Relaxed crystal structures

PbNb2O6 (R3m), relaxed in r2SCAN+rVV10:
{"group": "R3m", "cell": {"a": 10.496, "c": 11.419}, "sites": [["Pb", "3a", 0, 0, 0], ["Pb", "3a", 0, 0, 0.3105], ["Pb", "3a", 0, 0, 0.654], ["Nb", "18c", 0.0185, 0.3379, 0.154], ["O", "9b", 0.0939, 0.9061, 0.139], ["O", "9b", 0.1512, 0.8488, 0.8007], ["O", "9b", 0.1826, 0.8174, 0.5347], ["O", "9b", 0.2363, 0.7637, 0.193], ["O", "18c", 0.0011, 0.2774, 0.332]]}

Pb2As3O6Br (P21/m), relaxed in r2SCAN+rVV10:
{"group": "P2_1/m", "cell": {"a": 8.201, "b": 5.356, "c": 10.664, "beta": 108.71}, "sites": [["Pb", "2e", 0.0437, 0.25, 0.223], ["Pb", "2e", 0.1562, 0.25, 0.611], ["As", "2e", 0.602, 0.25, 0.18], ["As", "2e", 0.6085, 0.25, 0.84], ["As", "2e", 0.7208, 0.25, 0.5779], ["O", "2e", 0.7663, 0.25, 0.7593], ["O", "2e", 0.8069, 0.25, 0.297], ["O", "4f", 0.1309, 0.5075, 0.4144], ["O", "4f", 0.4792, 0.003, 0.7399], ["Br", "2e", 0.1926, 0.25, 0.9304]]}

PbHoCuSe3 (Pnma), relaxed in r2SCAN+rVV10:
{"group": "Pnma", "cell": {"a": 10.49, "b": 4.019, "c": 13.436}, "sites": [["Pb", "4c", 0.2269, 0.25, 0.0047], ["Ho", "4c", 0.4832, 0.25, 0.2438], ["Cu", "4c", 0.2613, 0.25, 0.7197], ["Se", "4c", 0.0825, 0.25, 0.6057], ["Se", "4c", 0.2363, 0.25, 0.3288], ["Se", "4c", 0.4517, 0.25, 0.614]]}

Pb3Zn3V2TeO14 (P321), relaxed in r2SCAN+rVV10:
{"group": "P321", "cell": {"a": 8.563, "c": 5.177}, "sites": [["Pb", "3e", 0.3981, 0, 0], ["Zn", "3f", 0.759, 0, 0.5], ["V", "2d", "1/3", "2/3", 0.5502], ["Te", "1a", 0, 0, 0], ["O", "2d", "1/3", "2/3", 0.2256], ["O", "6g", 0.0864, 0.2115, 0.2137], ["O", "6g", 0.1892, 0.733, 0.6754]]}

Pb2VO2(SeO3)2Cl (P21), relaxed in r2SCAN+rVV10:
{"group": "P2_1", "cell": {"a": 8.291, "b": 5.27, "c": 10.634, "beta": 111.68}, "sites": [["Pb", "2a", 0.1779, 0, 0.1844], ["Pb", "2a", 0.2944, 0.4615, 0.5065], ["V", "2a", 0.351, 0.4783, 0.9404], ["Se", "2a", 0.1259, 0.9705, 0.8041], ["Se", "2a", 0.492, 0.4584, 0.2745], ["Cl", "2a", 0.1142, 0.9452, 0.4432], ["O", "2a", 0.0885, 0.4203, 0.2568], ["O", "2a", 0.1324, 0.2427, 0.8935], ["O", "2a", 0.1837, 0.7456, 0.936], ["O", "2a", 0.3264, 0.3887, 0.127], ["O", "2a", 0.3341, 0.521, 0.7847], ["O", "2a", 0.4202, 0.7182, 0.3332], ["O", "2a", 0.4424, 0.2342, 0.3726], ["O", "2a", 0.471, 0.1587, 0.9665]]}

K2PbO3 (Cmc21), relaxed in r2SCAN+rVV10:
{"group": "Cmc2_1", "cell": {"a": 10.56, "b": 6.894, "c": 5.982}, "sites": [["K", "8b", 0.1634, 0.1397, 0], ["Pb", "4a", 0, 0.399, 0.4696], ["O", "4a", 0, 0.1219, 0.3569], ["O", "8b", 0.134, 0.4663, 0.7343]]}

LiPbHoSe3 (Pnma), relaxed in r2SCAN+rVV10:
{"group": "Pnma", "cell": {"a": 10.69, "b": 4.108, "c": 13.291}, "sites": [["Pb", "4c", 0.2141, 0.25, -0.0029], ["Ho", "4c", 0.4781, 0.25, 0.237], ["Li", "4c", 0.269, 0.25, 0.723], ["Se", "4c", 0.0903, 0.25, 0.6057], ["Se", "4c", 0.2344, 0.25, 0.3297], ["Se", "4c", 0.4607, 0.25, 0.6182]]}
